Relaxed crystal structures

(Se4)(SO3F)2 (C2/m), relaxed in HSE06+D3:
{"group": "C2/m", "cell": {"a": 12.682, "b": 7.519, "c": 5.214, "beta": 96.51}, "sites": [["Se", "4g", 0, 0.2132, 0], ["Se", "4i", 0.0815, 0, 0.7838], ["S", "4i", 0.1755, 0.5, 0.5981], ["O", "8j", 0.121, 0.3394, 0.6559], ["O", "4i", 0.2877, 0.5, 0.6668], ["F", "4i", 0.1634, 0.5, 0.2916]]}

(Se4)(SO3F)2 (P-1), relaxed in HSE06+D3:
{"group": "P-1", "cell": {"a": 7.043, "b": 7.326, "c": 5.322, "alpha": 87.19, "beta": 97.18, "gamma": 119.06}, "sites": [["Se", "2i", 0.0453, 0.2367, -0.0141], ["Se", "2i", 0.1634, 0.0486, 0.7885], ["S", "2i", 0.353, 0.6771, 0.6084], ["O", "2i", 0.3288, 0.4762, 0.6861], ["O", "2i", 0.1753, 0.7092, 0.6623], ["O", "2i", 0.5676, 0.8498, 0.6628], ["F", "2i", 0.3191, 0.6595, 0.3094]]}

(Te2S2)(SO3F)2 (P-1), relaxed in HSE06+D3:
{"group": "P-1", "cell": {"a": 7.01, "b": 7.752, "c": 5.425, "alpha": 85.79, "beta": 96.98, "gamma": 121.89}, "sites": [["Te", "2i", 0.0552, 0.2407, 0.0018], ["S", "2i", 0.1617, 0.0638, 0.78], ["S", "2i", 0.3523, 0.6891, 0.633], ["O", "2i", 0.348, 0.5059, 0.7221], ["O", "2i", 0.153, 0.6885, 0.6771], ["O", "2i", 0.5629, 0.8728, 0.6838], ["F", "2i", 0.325, 0.6671, 0.342]]}

(Se2S2)(SO3F)2 (P-1), relaxed in HSE06+D3:
{"group": "P-1", "cell": {"a": 6.936, "b": 7.337, "c": 5.188, "alpha": 86.75, "beta": 96.27, "gamma": 119.62}, "sites": [["Se", "2i", 0.0433, 0.2262, -0.0112], ["S", "2i", 0.1539, 0.051, 0.7931], ["S", "2i", 0.348, 0.6769, 0.6178], ["O", "2i", 0.325, 0.4756, 0.6983], ["O", "2i", 0.1626, 0.7022, 0.6709], ["O", "2i", 0.5643, 0.8518, 0.6753], ["F", "2i", 0.3204, 0.6621, 0.3123]]}

GeTe2S8O18F6 (P-1), relaxed in HSE06+D3:
{"group": "P-1", "cell": {"a": 8.771, "b": 7.771, "c": 8.891, "alpha": 103.76, "beta": 100.95, "gamma": 93.28}, "sites": [["Ge", "1a", 0, 0, 0], ["Te", "2i", 0.6517, 0.3864, 0.5452], ["S", "2i", 0.5803, 0.5602, 0.3672], ["S", "2i", 0.3263, -0.042, 0.187], ["S", "2i", 0.2042, 0.3372, -0.0307], ["S", "2i", -0.0402, 0.218, 0.3336], ["O", "2i", 0.1512, -0.0769, 0.1433], ["O", "2i", 0.1508, 0.1452, -0.043], ["O", "2i", -0.048, 0.1829, 0.1598], ["O", "2i", 0.3846, -0.1502, 0.289], ["O", "2i", 0.3568, 0.3482, -0.0591], ["O", "2i", -0.1242, 0.367, 0.3798], ["O", "2i", 0.3838, 0.1403, 0.2309], ["O", "2i", 0.1657, 0.4575, 0.1], ["O", "2i", 0.1095, 0.2121, 0.4234], ["F", "2i", 0.3709, -0.1239, 0.0275], ["F", "2i", 0.0947, 0.3635, -0.1807], ["F", "2i", -0.1442, 0.0555, 0.3463]]}

SnTe2S8O18F6 (P-1), relaxed in HSE06+D3:
{"group": "P-1", "cell": {"a": 9.079, "b": 7.69, "c": 8.9, "alpha": 103.79, "beta": 100.81, "gamma": 92.02}, "sites": [["Sn", "1a", 0, 0, 0], ["Te", "2i", 0.6435, 0.3798, 0.5504], ["S", "2i", 0.5875, 0.5633, 0.3758], ["S", "2i", 0.3366, -0.0362, 0.1871], ["S", "2i", 0.2085, 0.355, -0.0306], ["S", "2i", -0.0384, 0.2234, 0.3513], ["O", "2i", 0.1695, -0.0795, 0.1497], ["O", "2i", 0.1469, 0.1637, -0.0559], ["O", "2i", -0.0563, 0.1927, 0.1768], ["O", "2i", 0.4056, -0.1389, 0.2906], ["O", "2i", 0.3576, 0.3598, -0.0548], ["O", "2i", -0.1256, 0.3663, 0.4076], ["O", "2i", 0.3811, 0.1496, 0.2245], ["O", "2i", 0.1706, 0.4719, 0.1035], ["O", "2i", 0.1115, 0.2224, 0.4303], ["F", "2i", 0.3773, -0.1193, 0.0257], ["F", "2i", 0.1104, 0.4007, -0.1767], ["F", "2i", -0.1246, 0.052, 0.3665]]}

GeTe2S8O18F6 (P-1), relaxed in HSE06+D3:
{"group": "P-1", "cell": {"a": 9.754, "b": 9.849, "c": 11.058, "alpha": 46.83, "beta": 52.69, "gamma": 50.32}, "sites": [["Ge", "1a", 0, 0, 0], ["Te", "2i", 0.7023, 0.3458, 0.4213], ["S", "2i", 0.609, 0.6223, 0.4333], ["S", "2i", 0.3556, -0.1121, 0.042], ["S", "2i", -0.0875, 0.4256, -0.0976], ["S", "2i", -0.1643, -0.0536, 0.3744], ["O", "2i", 0.2064, -0.1483, 0.0709], ["O", "2i", 0.0172, 0.2484, -0.1249], ["O", "2i", -0.1692, 0.0232, 0.2043], ["O", "2i", 0.4618, -0.2935, 0.156], ["O", "2i", -0.011, 0.5749, -0.2466], ["O", "2i", -0.332, 0.0685, 0.4508], ["O", "2i", 0.2898, 0.0745, 0.0248], ["O", "2i", -0.12, 0.3727, 0.0702], ["O", "2i", 0.0076, -0.1009, 0.3721], ["F", "2i", 0.4815, -0.0914, -0.1424], ["F", "2i", -0.2797, 0.5116, -0.1107], ["F", "2i", -0.1847, -0.2563, 0.4844]]}

GeSe2S8O18F6 (P-1), relaxed in r2SCAN+D4:
{"group": "P-1", "cell": {"a": 9.641, "b": 9.793, "c": 10.844, "alpha": 47.47, "beta": 51.36, "gamma": 49.79}, "sites": [["Ge", "1a", 0, 0, 0], ["Se", "2i", 0.6889, 0.3506, 0.4286], ["S", "2i", 0.6096, 0.6117, 0.4305], ["S", "2i", 0.3578, -0.1132, 0.0451], ["S", "2i", -0.0839, 0.4243, -0.0979], ["S", "2i", -0.1797, -0.0405, 0.3818], ["O", "2i", 0.2078, -0.1518, 0.0741], ["O", "2i", 0.0257, 0.2443, -0.1288], ["O", "2i", -0.1818, 0.0352, 0.2075], ["O", "2i", 0.4652, -0.294, 0.1595], ["O", "2i", -0.0018, 0.5708, -0.2519], ["O", "2i", -0.356, 0.0829, 0.4642], ["O", "2i", 0.2871, 0.0751, 0.0307], ["O", "2i", -0.1217, 0.3755, 0.0739], ["O", "2i", -0.0036, -0.0889, 0.3782], ["F", "2i", 0.4933, -0.0933, -0.1472], ["F", "2i", -0.2819, 0.5107, -0.1084], ["F", "2i", -0.2012, -0.2439, 0.492]]}

GeTe2Se2S6O18F6 (P-1), relaxed in r2SCAN+D4:
{"group": "P-1", "cell": {"a": 9.88, "b": 10.093, "c": 11.338, "alpha": 45.67, "beta": 51.4, "gamma": 48.72}, "sites": [["Ge", "1a", 0, 0, 0], ["Te", "2i", 0.7138, 0.3339, 0.421], ["Se", "2i", 0.6223, 0.6173, 0.4369], ["S", "2i", 0.3585, -0.1089, 0.034], ["S", "2i", -0.099, 0.4254, -0.0963], ["S", "2i", -0.1665, -0.0516, 0.3701], ["O", "2i", 0.2087, -0.1483, 0.0696], ["O", "2i", 0.0118, 0.2508, -0.1283], ["O", "2i", -0.1741, 0.0249, 0.2027], ["O", "2i", 0.469, -0.2895, 0.1469], ["O", "2i", -0.032, 0.5817, -0.2475], ["O", "2i", -0.3386, 0.0687, 0.4484], ["O", "2i", 0.2897, 0.0814, 0.0105], ["O", "2i", -0.1237, 0.3666, 0.0696], ["O", "2i", 0.0077, -0.0971, 0.3632], ["F", "2i", 0.4861, -0.0914, -0.1504], ["F", "2i", -0.2974, 0.5055, -0.0979], ["F", "2i", -0.18, -0.2589, 0.4825]]}

GeTe2Se2S6O18F6 (P-1), relaxed in HSE06+D3:
{"group": "P-1", "cell": {"a": 9.854, "b": 10.038, "c": 11.187, "alpha": 46.53, "beta": 52.33, "gamma": 49.42}, "sites": [["Ge", "1a", 0, 0, 0], ["Te", "2i", 0.7122, 0.3397, 0.4191], ["Se", "2i", 0.6152, 0.6234, 0.4361], ["S", "2i", 0.3553, -0.1091, 0.0385], ["S", "2i", -0.0952, 0.4239, -0.0976], ["S", "2i", -0.1645, -0.0527, 0.3714], ["O", "2i", 0.2071, -0.1456, 0.0695], ["O", "2i", 0.0118, 0.2476, -0.125], ["O", "2i", -0.1698, 0.0239, 0.2025], ["O", "2i", 0.4625, -0.2874, 0.1525], ["O", "2i", -0.0209, 0.5716, -0.2456], ["O", "2i", -0.3343, 0.0661, 0.4491], ["O", "2i", 0.2881, 0.0785, 0.017], ["O", "2i", -0.1269, 0.3711, 0.0687], ["O", "2i", 0.0065, -0.098, 0.3682], ["F", "2i", 0.4818, -0.0934, -0.1433], ["F", "2i", -0.2876, 0.509, -0.1097], ["F", "2i", -0.1779, -0.256, 0.4789]]}

GeTe2Se2S6O18F6 (P-1), relaxed in HSE06+D3:
{"group": "P-1", "cell": {"a": 9.708, "b": 10.084, "c": 11.141, "alpha": 46.78, "beta": 53.02, "gamma": 49.53}, "sites": [["Ge", "1a", 0, 0, 0], ["Te", "2i", 0.7108, 0.3332, 0.4264], ["Se", "2i", 0.6241, 0.6082, 0.4468], ["S", "2i", 0.3809, -0.1235, 0.0142], ["S", "2i", -0.0898, 0.4191, -0.0986], ["S", "2i", -0.1735, -0.0384, 0.366], ["O", "2i", 0.2045, -0.1454, 0.0792], ["O", "2i", 0.0172, 0.2438, -0.126], ["O", "2i", -0.1709, 0.0334, 0.195], ["O", "2i", 0.4899, -0.2921, 0.1311], ["O", "2i", -0.0252, 0.571, -0.2503], ["O", "2i", -0.3455, 0.0881, 0.4341], ["O", "2i", 0.4657, -0.0543, -0.1643], ["O", "2i", -0.1054, 0.3646, 0.063], ["O", "2i", -0.0028, -0.0887, 0.3717], ["F", "2i", 0.2947, 0.0517, 0.0414], ["F", "2i", -0.2898, 0.4951, -0.096], ["F", "2i", -0.1926, -0.2368, 0.4742]]}

GeTe2Se2S6O18F6 (P-1), relaxed in HSE06+D3:
{"group": "P-1", "cell": {"a": 8.234, "b": 8.22, "c": 9.061, "alpha": 103.39, "beta": 103.12, "gamma": 93.7}, "sites": [["Ge", "1a", 0, 0, 0], ["Te", "2i", 0.659, 0.3783, 0.555], ["Se", "2i", 0.6013, 0.553, 0.3656], ["S", "2i", 0.3508, -0.0528, 0.1827], ["S", "2i", 0.1986, 0.3262, -0.0329], ["S", "2i", -0.0386, 0.1806, 0.3338], ["O", "2i", 0.1624, -0.0844, 0.1335], ["O", "2i", 0.1625, 0.1436, -0.0336], ["O", "2i", -0.0376, 0.1668, 0.1667], ["O", "2i", 0.411, -0.1624, 0.2779], ["O", "2i", 0.3594, 0.3535, -0.0595], ["O", "2i", -0.0915, 0.3389, 0.395], ["O", "2i", 0.4159, 0.1195, 0.2345], ["O", "2i", 0.1511, 0.4379, 0.0895], ["O", "2i", 0.1047, 0.1298, 0.4217], ["F", "2i", 0.3944, -0.1224, 0.0252], ["F", "2i", 0.0715, 0.3302, -0.1877], ["F", "2i", -0.1888, 0.0484, 0.3184]]}

GeTe2Se2S6O18F6 (P-1), relaxed in HSE06+D3:
{"group": "P-1", "cell": {"a": 8.314, "b": 8.446, "c": 9.851, "alpha": 87.87, "beta": 66.5, "gamma": 67.78}, "sites": [["Ge", "1a", 0, 0, 0], ["Te", "2i", 0.2413, 0.4192, 0.4709], ["Se", "2i", 0.0589, 0.5638, 0.3252], ["S", "2i", 0.0707, 0.0383, 0.2848], ["S", "2i", 0.3189, 0.6285, 0.8462], ["S", "2i", 0.3266, 0.0972, 0.7691], ["O", "2i", 0.1348, 0.1524, 0.3278], ["O", "2i", 0.076, 0.0695, 0.1312], ["O", "2i", 0.1229, 0.1249, 0.8656], ["O", "2i", 0.0954, -0.0167, 0.6164], ["O", "2i", 0.2263, 0.7973, 0.9438], ["O", "2i", 0.2701, 0.6316, 0.7238], ["O", "2i", 0.3265, 0.2453, 0.6952], ["O", "2i", 0.4844, 0.4488, 0.1806], ["O", "2i", 0.4398, 0.9309, 0.6873], ["F", "2i", 0.2369, 0.8564, 0.2454], ["F", "2i", 0.2239, 0.5205, 0.9554], ["F", "2i", 0.3998, 0.1088, 0.8886]]}

GeTe2Se2S6O18F6 (P-1), relaxed in HSE06+D3:
{"group": "P-1", "cell": {"a": 7.349, "b": 8.196, "c": 9.655, "alpha": 99.83, "beta": 97.11, "gamma": 100.94}, "sites": [["Ge", "1a", 0, 0, 0], ["Te", "2i", 0.438, 0.6824, 0.5912], ["Se", "2i", 0.3166, 0.3737, 0.5529], ["S", "2i", 0.0278, 0.6558, 0.815], ["S", "2i", 0.1474, 0.9568, 0.302], ["S", "2i", 0.3758, 0.2188, 0.9398], ["O", "2i", 0.0148, 0.9997, 0.6517], ["O", "2i", 0.1, 0.8345, 0.8936], ["O", "2i", 0.1143, 0.6268, 0.691], ["O", "2i", 0.1684, 0.1654, 0.9454], ["O", "2i", 0.1689, 0.4011, 0.2014], ["O", "2i", 0.1765, 0.9951, 0.1589], ["O", "2i", 0.3229, 0.0104, 0.3964], ["O", "2i", 0.4036, 0.3599, 0.8733], ["O", "2i", 0.4905, 0.2168, 0.068], ["F", "2i", 0.1128, 0.7607, 0.2714], ["F", "2i", 0.1179, 0.5604, 0.9191], ["F", "2i", 0.4032, 0.0677, 0.8289]]}
